Relaxed structures from a DFT study of H at the coincidence interface of Mo(001) with TiN(001)

They can include metastable forms and reference structures, such as a clean host or a free molecule. Learned potentials proposed many of the starting structures, and made any amorphous part.

A periodic cell (HMo73N36Ti36), relaxed in r2SCAN with the first 26 atoms held:
146
Lattice="6.3013 6.3013 0 -6.3013 6.3013 0 -0.3913 -0.3913 23.6406" pbc="T T T"
Ti 0.128 2.231 19.224
N -2.032 6.373 19.151
Ti 2.118 4.221 19.257
N -4.114 4.291 19.339
Ti 0.077 6.375 19.267
Ti -2.03 8.482 19.267
Ti 2.101 8.51 19.252
Ti 0.106 10.506 19.252
Ti -2.035 4.213 19.351
N 0.045 4.298 19.352
N 4.235 4.281 19.358
N 2.178 6.338 19.358
Ti -4.191 6.37 19.351
Ti 4.269 6.372 19.354
N 0.043 8.448 19.354
N -4.107 8.45 19.352
N 0.029 0.049 19.465
N -2.054 2.132 19.465
Mo -3.588 4.816 21.495
Mo -0.289 4.812 21.5
Mo 2.977 5.08 21.509
Mo -3.592 8.115 21.5
Mo -0.277 8.128 21.508
Mo -0.518 1.585 21.584
Mo 3.044 7.966 21.555
Mo -0.438 11.449 21.555
Mo 0.066 2.169 1.003
Mo -3.089 5.316 0.996
Mo 0.053 5.318 0.985
Mo 3.194 5.296 0.998
Mo -3.085 8.458 0.986
Mo 0.047 8.451 0.99
Mo 3.191 8.467 1.007
Mo 0.063 11.596 1.007
Mo -1.521 3.741 2.546
Mo 1.632 3.734 2.538
Mo -4.664 6.883 2.546
Mo -1.519 6.885 2.523
Mo 1.623 6.88 2.542
Mo -1.522 10.028 2.542
Mo 1.629 10.032 2.548
Mo 4.779 6.882 2.594
Mo 0.055 2.159 4.136
Mo -3.096 5.308 4.172
Mo 0.053 5.317 4.151
Mo 3.202 5.304 4.175
Mo -3.089 8.458 4.152
Mo 0.051 8.456 4.175
Mo 3.194 8.458 4.158
Mo 0.055 11.598 4.157
Mo -1.535 3.743 5.7
Mo 1.641 3.744 5.7
Mo -4.663 6.869 5.699
Mo -1.52 6.885 5.72
Mo 1.628 6.883 5.723
Mo 4.763 6.868 5.716
Mo -1.52 10.032 5.723
Mo 1.626 10.03 5.719
Mo 0.052 2.154 7.207
Mo 0.052 5.355 7.313
Mo -3.048 8.456 7.312
Mo 0.046 8.45 7.333
Mo 3.156 8.454 7.303
Mo 0.05 11.561 7.304
Mo -3.099 5.306 7.36
Mo 3.2 5.302 7.37
Mo -1.4 3.606 8.754
Mo 1.502 3.603 8.757
Mo -4.797 7.003 8.754
Mo 4.902 7.005 8.767
Mo -1.553 6.849 8.929
Mo 1.658 6.839 8.912
Mo -1.564 10.062 8.915
Mo 1.662 10.065 8.87
Mo 0.045 2.142 10.556
Mo 0.06 5.724 10.644
Mo -2.686 8.461 10.642
H 0.808 9.208 10.616
Mo 2.718 8.477 10.68
Mo 0.075 11.125 10.68
Mo -2.196 4.387 10.988
Mo 2.298 4.403 10.984
Mo -4.018 6.208 10.99
Mo 4.123 6.226 10.999
Ti 0.073 8.477 12.444
N 0.058 6.365 12.762
N -2.039 8.462 12.759
N 2.156 8.465 12.821
N 0.061 10.561 12.819
N 0.055 2.157 12.876
Ti 0.054 0.11 12.963
Ti -1.994 2.159 12.963
Ti 2.104 2.162 12.967
Ti -4.188 4.215 13.021
Ti 0.058 4.205 12.964
N -2.043 4.263 13.012
N 2.16 4.263 13.015
N -4.143 6.361 13.013
Ti -1.983 6.421 12.962
Ti 2.1 6.418 12.983
N 4.258 6.361 13.026
Ti -1.987 10.505 12.982
Ti -2.038 4.261 15.039
Ti -4.144 6.366 15.039
N -2.042 6.363 15.026
Ti 0.059 6.391 15.025
Ti -2.013 8.464 15.025
N 0.059 8.463 14.993
N -2.053 2.16 15.074
Ti 0.058 2.161 15.114
N -4.14 4.265 15.07
N 0.057 4.274 15.06
Ti 2.158 4.261 15.052
N 4.261 4.263 15.058
N -6.244 6.352 15.075
N 2.16 6.365 15.058
Ti 4.261 6.364 15.054
N -4.13 8.461 15.06
Ti 2.13 8.461 15.064
Ti 0.056 10.535 15.062
Ti 0.041 0.057 17.238
Ti -2.046 2.144 17.238
N 0.057 2.161 17.187
Ti -4.125 4.28 17.172
N -2.043 4.251 17.2
Ti 0.04 4.283 17.189
N 2.159 4.262 17.177
Ti 4.259 4.288 17.193
N -4.154 6.362 17.201
Ti -2.049 6.355 17.181
N 0.065 6.366 17.167
Ti 2.184 6.362 17.192
N 4.262 6.367 17.22
Ti -4.123 8.444 17.188
Ti 0.045 8.45 17.195
N -2.039 8.47 17.167
N 2.159 8.463 17.175
N 0.058 10.563 17.175
Mo 1.24 3.344 22.999
Mo -1.91 3.367 23.036
Mo -5.039 6.495 23.034
Mo -1.912 6.493 22.953
Mo 1.221 6.498 22.995
Mo -1.907 9.627 22.996
Mo 1.232 9.635 23.004
Mo 4.383 6.487 23.184

A periodic cell (HMo74N36Ti36), relaxed in r2SCAN with the first 26 atoms held:
147
Lattice="6.3013 6.3013 0 -6.3013 6.3013 0 -0.3913 -0.3913 23.6406" pbc="T T T"
Ti 0.128 2.231 19.224
N -2.032 6.373 19.151
Ti 2.118 4.221 19.257
N -4.114 4.291 19.339
Ti 0.077 6.375 19.267
Ti -2.03 8.482 19.267
Ti 2.101 8.51 19.252
Ti 0.106 10.506 19.252
Ti -2.035 4.213 19.351
N 0.045 4.298 19.352
N 4.235 4.281 19.358
N 2.178 6.338 19.358
Ti -4.191 6.37 19.351
Ti 4.269 6.372 19.354
N 0.043 8.448 19.354
N -4.107 8.45 19.352
N 0.029 0.049 19.465
N -2.054 2.132 19.465
Mo -3.588 4.816 21.495
Mo -0.289 4.812 21.5
Mo 2.977 5.08 21.509
Mo -3.592 8.115 21.5
Mo -0.277 8.128 21.508
Mo -0.518 1.585 21.584
Mo 3.044 7.966 21.555
Mo -0.438 11.449 21.555
Mo 0.068 2.171 0.986
Mo -3.088 5.318 0.973
Mo 0.054 5.321 0.967
Mo 3.194 5.296 0.975
Mo -3.081 8.459 0.97
Mo 0.047 8.453 0.969
Mo 3.191 8.469 0.989
Mo 0.064 11.596 0.99
Mo -1.521 3.743 2.521
Mo 1.632 3.736 2.513
Mo -4.664 6.883 2.521
Mo -1.52 6.886 2.503
Mo 1.622 6.883 2.517
Mo -1.522 10.028 2.52
Mo 1.629 10.034 2.526
Mo 4.779 6.884 2.569
Mo 0.055 2.162 4.109
Mo -3.095 5.31 4.125
Mo 0.053 5.318 4.121
Mo 3.204 5.308 4.125
Mo -3.089 8.461 4.123
Mo 0.051 8.46 4.13
Mo 3.195 8.461 4.123
Mo 0.054 11.603 4.13
Mo -1.528 3.745 5.662
Mo 1.638 3.742 5.659
Mo -4.667 6.878 5.66
Mo -1.526 6.883 5.689
Mo 1.627 6.879 5.677
Mo 4.77 6.873 5.677
Mo -1.526 10.04 5.692
Mo 1.624 10.04 5.68
Mo 0.066 2.161 7.177
Mo 3.151 8.461 7.219
Mo -3.096 5.315 7.277
Mo 0.055 5.349 7.279
Mo 3.204 5.304 7.273
Mo -3.058 8.461 7.279
Mo 0.052 8.459 7.254
Mo 0.056 11.574 7.28
Mo -1.384 3.626 8.744
Mo 1.507 3.617 8.736
Mo -4.793 7.007 8.733
Mo 4.916 6.998 8.748
Mo 1.708 6.774 8.85
Mo 1.711 10.147 8.849
Mo -1.612 6.798 8.872
Mo -1.615 10.126 8.87
H 3.683 8.462 9.039
Mo 0.061 8.467 10
Mo 0.097 2.156 10.561
Mo 0.067 5.694 10.629
Mo -2.752 8.464 10.6
Mo 0.062 11.24 10.62
Mo 2.738 8.459 10.748
Mo -2.175 4.385 11.011
Mo 2.287 4.4 11
Mo -4.016 6.222 10.998
Mo 4.127 6.235 11.019
Ti 0.066 8.463 12.569
N 0.061 6.349 12.835
N -2.054 8.462 12.823
N 0.059 10.576 12.849
N 0.061 2.157 12.894
N 2.167 8.46 12.868
Ti 0.059 0.112 12.983
Ti -1.978 2.16 13
Ti 2.107 2.163 12.982
Ti -4.202 4.212 13.018
Ti 0.062 4.204 12.986
N -2.041 4.264 13.027
N 2.164 4.263 13.03
N -4.139 6.36 13.021
Ti -1.979 6.424 12.993
Ti 2.103 6.408 13.02
N 4.261 6.359 13.04
Ti -1.98 10.503 13.004
N -2.044 6.361 15.042
Ti -2.014 8.465 15.049
N 0.06 8.463 15.031
N -2.052 2.16 15.097
Ti 0.06 2.162 15.124
N -4.139 4.265 15.076
Ti -2.037 4.257 15.051
N 0.059 4.273 15.079
Ti 2.157 4.254 15.07
N 4.26 4.264 15.072
N -6.241 6.351 15.092
Ti -4.146 6.365 15.051
Ti 0.06 6.387 15.05
N 2.164 6.361 15.078
Ti 4.268 6.363 15.07
N -4.128 8.46 15.077
Ti 2.134 8.464 15.063
Ti 0.058 10.536 15.076
Ti 0.042 0.057 17.248
Ti -2.046 2.143 17.247
N 0.058 2.16 17.192
N -2.043 4.25 17.21
Ti -4.125 4.279 17.183
Ti 0.039 4.282 17.199
N 2.16 4.262 17.187
Ti 4.261 4.288 17.201
N -4.154 6.361 17.209
Ti -2.048 6.355 17.186
N 0.066 6.365 17.183
Ti 2.185 6.363 17.2
N 4.264 6.366 17.229
Ti -4.122 8.442 17.198
Ti 0.047 8.45 17.202
N -2.039 8.47 17.181
N 2.159 8.463 17.184
N 0.06 10.563 17.185
Mo -1.913 6.493 22.943
Mo 1.241 3.344 22.987
Mo -1.909 3.368 23.024
Mo -5.038 6.496 23.023
Mo 1.221 6.497 22.985
Mo -1.907 9.628 22.985
Mo 1.232 9.636 22.996
Mo 4.383 6.486 23.173

A periodic cell (HMo74N36Ti36), relaxed in r2SCAN with the first 26 atoms held:
147
Lattice="6.3013 6.3013 0 -6.3013 6.3013 0 -0.3913 -0.3913 23.6406" pbc="T T T"
Ti 0.128 2.231 19.224
N -2.032 6.373 19.151
Ti 2.118 4.221 19.257
N -4.114 4.291 19.339
Ti 0.077 6.375 19.267
Ti -2.03 8.482 19.267
Ti 2.101 8.51 19.252
Ti 0.106 10.506 19.252
Ti -2.035 4.213 19.351
N 0.045 4.298 19.352
N 4.235 4.281 19.358
N 2.178 6.338 19.358
Ti -4.191 6.37 19.351
Ti 4.269 6.372 19.354
N 0.043 8.448 19.354
N -4.107 8.45 19.352
N 0.029 0.049 19.465
N -2.054 2.132 19.465
Mo -3.588 4.816 21.495
Mo -0.289 4.812 21.5
Mo 2.977 5.08 21.509
Mo -3.592 8.115 21.5
Mo -0.277 8.128 21.508
Mo -0.518 1.585 21.584
Mo 3.044 7.966 21.555
Mo -0.438 11.449 21.555
Mo 0.069 2.174 0.986
Mo -3.088 5.321 0.973
Mo 0.055 5.324 0.967
Mo 3.195 5.3 0.975
Mo -3.081 8.463 0.97
Mo 0.049 8.457 0.969
Mo 3.191 8.473 0.99
Mo 0.065 11.599 0.99
Mo -1.52 3.749 2.52
Mo 1.633 3.742 2.513
Mo -4.662 6.889 2.521
Mo -1.518 6.892 2.501
Mo 1.625 6.89 2.517
Mo -1.52 10.034 2.519
Mo 1.631 10.04 2.528
Mo 4.782 6.889 2.569
Mo 0.058 2.17 4.11
Mo -3.094 5.316 4.125
Mo 0.056 5.326 4.114
Mo 3.206 5.314 4.125
Mo -3.087 8.468 4.123
Mo 0.055 8.468 4.13
Mo 3.2 8.468 4.13
Mo 0.057 11.609 4.13
Mo -1.528 3.75 5.661
Mo 1.643 3.751 5.659
Mo -4.665 6.885 5.66
Mo -1.524 6.896 5.675
Mo 1.639 6.896 5.677
Mo 4.774 6.883 5.677
Mo -1.521 10.049 5.691
Mo 1.634 10.046 5.694
Mo 0.058 2.158 7.178
Mo 0.057 5.372 7.221
Mo -3.096 5.32 7.276
Mo 3.212 5.316 7.273
Mo -3.055 8.468 7.279
Mo 0.055 8.466 7.254
Mo 3.17 8.468 7.277
Mo 0.058 11.581 7.28
Mo -1.407 3.608 8.744
Mo 1.522 3.61 8.744
Mo -4.787 7.016 8.733
Mo 4.904 7.017 8.74
Mo 1.745 6.813 8.849
Mo -1.627 6.816 8.855
Mo -1.609 10.135 8.87
Mo 1.726 10.136 8.867
H 0.056 4.841 9.043
Mo 0.062 8.47 10
Mo 0.057 2.116 10.562
Mo -2.725 8.465 10.618
Mo 2.832 8.459 10.624
Mo 0.058 11.272 10.6
Mo 0.065 5.795 10.75
Mo -2.171 4.392 11.011
Mo 2.286 4.401 11.013
Mo -4.009 6.232 10.998
Mo 4.124 6.237 11.006
Ti 0.061 8.462 12.569
N -2.056 8.463 12.831
N 2.173 8.46 12.849
N 0.056 10.577 12.841
N 0.055 2.154 12.894
N 0.059 6.358 12.856
Ti 0.057 0.111 12.978
Ti -1.989 2.161 12.984
Ti 2.104 2.163 12.986
Ti -4.205 4.2 13.005
Ti 0.06 4.196 13.001
N -2.044 4.263 13.027
N 2.162 4.264 13.035
N -4.141 6.359 13.021
Ti -1.994 6.424 13.005
Ti 2.114 6.423 13.02
N 4.258 6.36 13.034
Ti -1.981 10.504 13.004
N -2.046 6.36 15.047
Ti 0.06 6.388 15.039
N 0.06 8.465 15.031
N -2.053 2.159 15.092
Ti 0.059 2.162 15.123
N -4.141 4.264 15.071
Ti -2.042 4.254 15.05
N 0.057 4.274 15.084
Ti 2.157 4.255 15.069
N 4.26 4.266 15.072
N -6.243 6.351 15.091
Ti -4.151 6.362 15.051
N 2.163 6.363 15.078
Ti 4.267 6.365 15.071
N -4.131 8.459 15.079
Ti -2.016 8.468 15.051
Ti 2.133 8.467 15.077
Ti 0.058 10.537 15.076
Ti 0.041 0.056 17.248
Ti -2.046 2.143 17.248
N 0.056 2.16 17.192
N -2.044 4.25 17.209
Ti -4.125 4.279 17.183
Ti 0.039 4.283 17.198
N 2.159 4.262 17.187
Ti 4.26 4.288 17.201
N -4.155 6.361 17.209
Ti -2.05 6.356 17.186
N 0.065 6.366 17.181
Ti 2.184 6.363 17.201
N 4.263 6.366 17.229
Ti -4.123 8.442 17.198
N -2.04 8.47 17.183
Ti 0.046 8.45 17.202
N 2.159 8.464 17.186
N 0.059 10.563 17.185
Mo -1.913 6.496 22.943
Mo 1.242 3.346 22.987
Mo -1.909 3.369 23.024
Mo -5.039 6.498 23.023
Mo 1.222 6.5 22.985
Mo -1.907 9.63 22.985
Mo 1.232 9.638 22.996
Mo 4.384 6.489 23.173

A periodic cell (HMo74N36Ti36), relaxed in r2SCAN with the first 26 atoms held:
147
Lattice="6.3013 6.3013 0 -6.3013 6.3013 0 -0.3913 -0.3913 23.6406" pbc="T T T"
Ti 0.128 2.231 19.224
N -2.032 6.373 19.151
Ti 2.118 4.221 19.257
N -4.114 4.291 19.339
Ti 0.077 6.375 19.267
Ti -2.03 8.482 19.267
Ti 2.101 8.51 19.252
Ti 0.106 10.506 19.252
Ti -2.035 4.213 19.351
N 0.045 4.298 19.352
N 4.235 4.281 19.358
N 2.178 6.338 19.358
Ti -4.191 6.37 19.351
Ti 4.269 6.372 19.354
N 0.043 8.448 19.354
N -4.107 8.45 19.352
N 0.029 0.049 19.465
N -2.054 2.132 19.465
Mo -3.588 4.816 21.495
Mo -0.289 4.812 21.5
Mo 2.977 5.08 21.509
Mo -3.592 8.115 21.5
Mo -0.277 8.128 21.508
Mo -0.518 1.585 21.584
Mo 3.044 7.966 21.555
Mo -0.438 11.449 21.555
Mo 0.067 2.17 0.985
Mo -3.089 5.318 0.972
Mo 0.053 5.321 0.967
Mo 3.193 5.296 0.974
Mo -3.082 8.458 0.969
Mo 0.047 8.452 0.969
Mo 3.19 8.469 0.989
Mo 0.063 11.595 0.99
Mo -1.522 3.743 2.518
Mo 1.632 3.736 2.512
Mo -4.664 6.883 2.52
Mo -1.52 6.886 2.503
Mo 1.622 6.882 2.518
Mo -1.523 10.028 2.519
Mo 1.627 10.034 2.525
Mo 4.778 6.883 2.567
Mo 0.054 2.161 4.108
Mo -3.096 5.311 4.123
Mo 0.054 5.318 4.121
Mo 3.203 5.307 4.122
Mo -3.09 8.459 4.123
Mo 0.051 8.46 4.13
Mo 3.195 8.462 4.122
Mo 0.054 11.602 4.129
Mo -1.528 3.746 5.653
Mo 1.636 3.74 5.658
Mo -4.667 6.877 5.66
Mo -1.526 6.882 5.689
Mo 1.628 6.878 5.682
Mo 4.77 6.871 5.674
Mo -1.526 10.037 5.689
Mo 1.626 10.041 5.678
Mo 0.06 2.158 7.178
Mo 3.17 8.47 7.216
Mo -3.098 5.316 7.277
Mo 0.043 5.338 7.278
Mo 3.197 5.293 7.264
Mo -3.057 8.459 7.28
Mo 0.055 8.456 7.251
Mo 0.051 11.572 7.279
Mo -1.399 3.61 8.734
Mo 1.503 3.612 8.737
Mo -4.794 7.003 8.734
Mo 4.919 6.995 8.741
Mo 1.708 10.15 8.841
Mo -1.607 6.8 8.872
Mo 1.697 6.759 8.858
Mo -1.619 10.123 8.869
H 3.236 7.961 9.042
Mo 0.054 8.484 10.011
Mo 0.066 2.158 10.548
Mo 0.06 5.687 10.633
Mo -2.756 8.462 10.595
Mo 0.063 11.234 10.626
Mo 2.695 8.475 10.802
Mo -2.186 4.362 11.003
Mo 2.289 4.405 10.998
Mo -4.014 6.217 10.995
Mo 4.128 6.243 11.022
Ti 0.062 8.465 12.588
N 0.058 6.346 12.832
N -2.058 8.463 12.824
N 0.06 2.157 12.892
N 2.164 8.464 12.887
N 0.058 10.579 12.853
Ti 0.059 0.113 12.984
Ti -1.977 2.158 13.005
Ti 2.106 2.163 12.98
Ti -4.204 4.22 13.025
Ti 0.061 4.203 12.984
N -2.041 4.263 13.027
N 2.163 4.264 13.028
N -4.14 6.36 13.019
Ti -1.982 6.422 12.991
Ti 2.102 6.402 13.023
N 4.261 6.36 13.044
Ti -1.981 10.505 13
N -2.045 6.362 15.04
Ti 0.058 6.387 15.049
Ti -2.016 8.466 15.049
N 0.058 8.464 15.028
N -2.053 2.161 15.1
Ti 0.059 2.162 15.124
N -4.14 4.266 15.079
Ti -2.036 4.259 15.053
N 0.059 4.273 15.079
Ti 2.157 4.254 15.069
N 4.259 4.264 15.072
N -6.241 6.352 15.093
Ti -4.146 6.366 15.052
N 2.162 6.361 15.079
Ti 4.267 6.363 15.07
N -4.13 8.461 15.076
Ti 2.134 8.465 15.06
Ti 0.055 10.538 15.079
Ti 0.041 0.058 17.249
Ti -2.047 2.144 17.248
N 0.057 2.161 17.192
Ti -4.125 4.28 17.185
N -2.044 4.25 17.21
Ti 0.039 4.283 17.199
N 2.16 4.262 17.187
Ti 4.261 4.288 17.202
N -4.154 6.361 17.21
Ti -2.049 6.356 17.186
N 0.066 6.365 17.183
Ti 2.184 6.363 17.202
N 4.263 6.366 17.229
Ti -4.122 8.443 17.198
Ti 0.046 8.45 17.202
N -2.039 8.471 17.181
N 2.159 8.464 17.184
N 0.059 10.564 17.186
Mo -1.914 6.492 22.943
Mo 1.241 3.344 22.987
Mo -1.909 3.368 23.024
Mo -5.039 6.496 23.023
Mo 1.221 6.497 22.985
Mo -1.907 9.628 22.985
Mo 1.232 9.635 22.995
Mo 4.383 6.486 23.173

A periodic cell (HMo74N36Ti36), relaxed in r2SCAN with the first 26 atoms held:
147
Lattice="6.3013 6.3013 0 -6.3013 6.3013 0 -0.3913 -0.3913 23.6406" pbc="T T T"
Ti 0.128 2.231 19.224
N -2.032 6.373 19.151
Ti 2.118 4.221 19.257
N -4.114 4.291 19.339
Ti 0.077 6.375 19.267
Ti -2.03 8.482 19.267
Ti 2.101 8.51 19.252
Ti 0.106 10.506 19.252
Ti -2.035 4.213 19.351
N 0.045 4.298 19.352
N 4.235 4.281 19.358
N 2.178 6.338 19.358
Ti -4.191 6.37 19.351
Ti 4.269 6.372 19.354
N 0.043 8.448 19.354
N -4.107 8.45 19.352
N 0.029 0.049 19.465
N -2.054 2.132 19.465
Mo -3.588 4.816 21.495
Mo -0.289 4.812 21.5
Mo 2.977 5.08 21.509
Mo -3.592 8.115 21.5
Mo -0.277 8.128 21.508
Mo -0.518 1.585 21.584
Mo 3.044 7.966 21.555
Mo -0.438 11.449 21.555
Mo 0.067 2.172 0.985
Mo -3.089 5.32 0.972
Mo 0.052 5.323 0.967
Mo 3.193 5.298 0.974
Mo -3.082 8.46 0.97
Mo 0.046 8.454 0.969
Mo 3.19 8.471 0.989
Mo 0.063 11.597 0.99
Mo -1.523 3.746 2.519
Mo 1.631 3.738 2.512
Mo -4.664 6.885 2.52
Mo -1.521 6.888 2.502
Mo 1.621 6.884 2.516
Mo -1.523 10.03 2.519
Mo 1.628 10.036 2.527
Mo 4.778 6.885 2.566
Mo 0.053 2.164 4.108
Mo -3.096 5.313 4.122
Mo 0.053 5.321 4.12
Mo 3.203 5.309 4.123
Mo -3.09 8.463 4.123
Mo 0.05 8.462 4.13
Mo 3.194 8.463 4.122
Mo 0.055 11.605 4.13
Mo -1.529 3.749 5.658
Mo 1.637 3.745 5.659
Mo -4.669 6.883 5.659
Mo -1.527 6.888 5.686
Mo 1.628 6.88 5.674
Mo 4.77 6.873 5.668
Mo -1.526 10.043 5.692
Mo 1.625 10.043 5.685
Mo 0.059 2.165 7.178
Mo 3.17 8.454 7.215
Mo -3.103 5.328 7.267
Mo 3.201 5.305 7.274
Mo 0.05 5.354 7.278
Mo -3.058 8.465 7.281
Mo 0.055 8.464 7.252
Mo 0.044 11.588 7.278
Mo -1.382 3.631 8.738
Mo 1.505 3.622 8.736
Mo -4.797 7.012 8.735
Mo 4.9 7.016 8.738
Mo 1.706 6.774 8.841
Mo -1.616 6.803 8.871
Mo -1.609 10.126 8.87
Mo 1.7 10.163 8.856
H 3.238 8.959 9.041
Mo 0.053 8.452 10.013
Mo 0.066 2.155 10.549
Mo 0.068 5.703 10.636
Mo -2.756 8.468 10.595
Mo 0.055 11.247 10.625
Mo 2.691 8.445 10.802
Mo -2.174 4.378 11.014
Mo 2.288 4.406 10.997
Mo -4.015 6.218 10.995
Mo 4.114 6.259 11.01
Ti 0.062 8.462 12.589
N 0.059 6.346 12.839
N -2.058 8.463 12.825
N 0.055 10.58 12.845
N 0.06 2.158 12.891
N 2.163 8.458 12.887
Ti 0.057 0.115 12.981
Ti -1.978 2.161 13.004
Ti 2.105 2.163 12.98
Ti -4.204 4.219 13.022
Ti 0.062 4.204 12.987
N -2.042 4.264 13.031
N 2.163 4.264 13.028
N -4.14 6.36 13.019
Ti -1.981 6.422 12.99
Ti 2.101 6.401 13.027
N 4.261 6.361 13.04
Ti -1.984 10.505 13.001
N -2.045 6.361 15.042
Ti -2.016 8.466 15.049
N 0.058 8.464 15.028
N -2.053 2.16 15.1
Ti 0.058 2.162 15.124
N -4.141 4.266 15.078
Ti -2.038 4.259 15.051
N 0.058 4.273 15.08
Ti 2.157 4.253 15.071
N 4.259 4.264 15.07
N -6.242 6.352 15.092
Ti -4.147 6.366 15.05
Ti 0.057 6.387 15.053
N 2.162 6.36 15.081
Ti 4.268 6.363 15.072
N -4.13 8.46 15.076
Ti 2.133 8.464 15.061
Ti 0.055 10.538 15.075
Ti 0.041 0.057 17.248
Ti -2.047 2.143 17.248
N 0.057 2.16 17.192
Ti -4.126 4.28 17.185
N -2.044 4.25 17.21
Ti 0.039 4.282 17.199
N 2.159 4.262 17.187
Ti 4.261 4.288 17.201
N -4.155 6.361 17.209
Ti -2.049 6.356 17.187
N 0.065 6.365 17.184
Ti 2.184 6.363 17.201
N 4.263 6.366 17.229
Ti -4.123 8.442 17.198
N -2.04 8.47 17.181
Ti 0.046 8.45 17.202
N 2.158 8.464 17.184
N 0.059 10.564 17.185
Mo -1.914 6.494 22.943
Mo 1.241 3.345 22.986
Mo -1.91 3.368 23.024
Mo -5.039 6.497 23.024
Mo 1.221 6.498 22.984
Mo -1.908 9.629 22.984
Mo 1.231 9.637 22.996
Mo 4.383 6.487 23.173

A periodic cell (HMo74N36Ti36), relaxed in r2SCAN with the first 26 atoms held:
147
Lattice="6.3013 6.3013 0 -6.3013 6.3013 0 -0.3913 -0.3913 23.6406" pbc="T T T"
Ti 0.128 2.231 19.224
N -2.032 6.373 19.151
Ti 2.118 4.221 19.257
N -4.114 4.291 19.339
Ti 0.077 6.375 19.267
Ti -2.03 8.482 19.267
Ti 2.101 8.51 19.252
Ti 0.106 10.506 19.252
Ti -2.035 4.213 19.351
N 0.045 4.298 19.352
N 4.235 4.281 19.358
N 2.178 6.338 19.358
Ti -4.191 6.37 19.351
Ti 4.269 6.372 19.354
N 0.043 8.448 19.354
N -4.107 8.45 19.352
N 0.029 0.049 19.465
N -2.054 2.132 19.465
Mo -3.588 4.816 21.495
Mo -0.289 4.812 21.5
Mo 2.977 5.08 21.509
Mo -3.592 8.115 21.5
Mo -0.277 8.128 21.508
Mo -0.518 1.585 21.584
Mo 3.044 7.966 21.555
Mo -0.438 11.449 21.555
Mo 0.07 2.171 0.985
Mo -3.087 5.319 0.972
Mo 0.056 5.322 0.966
Mo 3.196 5.297 0.974
Mo -3.08 8.46 0.969
Mo 0.049 8.454 0.969
Mo 3.192 8.47 0.99
Mo 0.065 11.596 0.99
Mo -1.519 3.745 2.518
Mo 1.635 3.738 2.511
Mo -4.661 6.885 2.52
Mo -1.517 6.889 2.499
Mo 1.626 6.886 2.518
Mo -1.519 10.03 2.519
Mo 1.632 10.036 2.528
Mo 4.783 6.885 2.568
Mo 0.059 2.165 4.108
Mo -3.094 5.311 4.123
Mo 0.056 5.321 4.113
Mo 3.208 5.309 4.122
Mo -3.086 8.462 4.122
Mo 0.056 8.463 4.13
Mo 3.2 8.462 4.13
Mo 0.059 11.604 4.13
Mo -1.529 3.743 5.652
Mo 1.646 3.745 5.656
Mo -4.663 6.879 5.66
Mo -1.525 6.889 5.672
Mo 1.64 6.888 5.682
Mo 4.777 6.879 5.676
Mo -1.517 10.043 5.689
Mo 1.635 10.04 5.694
Mo 0.061 2.157 7.178
Mo 0.048 5.347 7.217
Mo -3.096 5.315 7.275
Mo 3.223 5.316 7.263
Mo -3.052 8.466 7.279
Mo 0.059 8.456 7.252
Mo 3.182 8.474 7.276
Mo 0.06 11.574 7.281
Mo -1.39 3.618 8.734
Mo 1.526 3.601 8.738
Mo -4.784 7.011 8.733
Mo 4.909 7.016 8.741
Mo -1.631 6.812 8.847
Mo 1.762 6.819 8.857
Mo -1.605 10.133 8.87
Mo 1.724 10.125 8.868
H 0.558 5.283 9.042
Mo 0.044 8.469 10.011
Mo 0.055 2.143 10.55
Mo -2.721 8.46 10.621
Mo 2.837 8.462 10.631
Mo 0.062 11.27 10.596
Mo 0.051 5.834 10.802
Mo -2.148 4.4 11.002
Mo 2.281 4.396 11.015
Mo -4.006 6.226 10.995
Mo 4.12 6.233 11.004
Ti 0.06 8.464 12.589
N -2.058 8.462 12.836
N 2.176 8.462 12.846
N 0.057 10.578 12.843
N 0.056 2.153 12.892
N 0.056 6.359 12.876
Ti 0.057 0.11 12.976
Ti -1.986 2.16 12.982
Ti 2.104 2.161 12.987
Ti -4.202 4.201 13.003
Ti 0.062 4.194 13.005
N -2.043 4.26 13.026
N 2.162 4.262 13.038
N -4.141 6.358 13.019
Ti -2.002 6.424 13.011
Ti 2.12 6.422 13.023
N 4.258 6.359 13.033
Ti -1.983 10.503 13
N -2.047 6.36 15.05
Ti 0.059 6.388 15.037
N 0.06 8.466 15.029
N -2.053 2.159 15.092
Ti 0.058 2.161 15.123
N -4.142 4.264 15.07
Ti -2.042 4.252 15.052
N 0.056 4.273 15.087
Ti 2.158 4.254 15.069
N 4.261 4.266 15.072
N -6.243 6.351 15.09
Ti -4.152 6.361 15.052
N 2.163 6.363 15.079
Ti 4.268 6.364 15.07
N -4.131 8.458 15.079
Ti -2.017 8.469 15.054
Ti 2.134 8.467 15.075
Ti 0.058 10.538 15.076
Ti 0.041 0.056 17.248
Ti -2.047 2.143 17.248
N 0.056 2.16 17.192
N -2.044 4.249 17.21
Ti -4.126 4.279 17.182
Ti 0.039 4.283 17.199
N 2.159 4.262 17.188
Ti 4.26 4.288 17.202
N -4.156 6.36 17.21
Ti -2.05 6.355 17.187
N 0.066 6.365 17.182
Ti 2.185 6.363 17.202
N 4.263 6.366 17.229
Ti -4.124 8.442 17.199
N -2.04 8.47 17.184
Ti 0.046 8.45 17.202
N 2.159 8.464 17.186
N 0.059 10.563 17.185
Mo -1.913 6.494 22.942
Mo 1.243 3.345 22.987
Mo -1.909 3.368 23.023
Mo -5.038 6.496 23.023
Mo 1.222 6.498 22.985
Mo -1.906 9.629 22.985
Mo 1.233 9.636 22.995
Mo 4.384 6.488 23.173
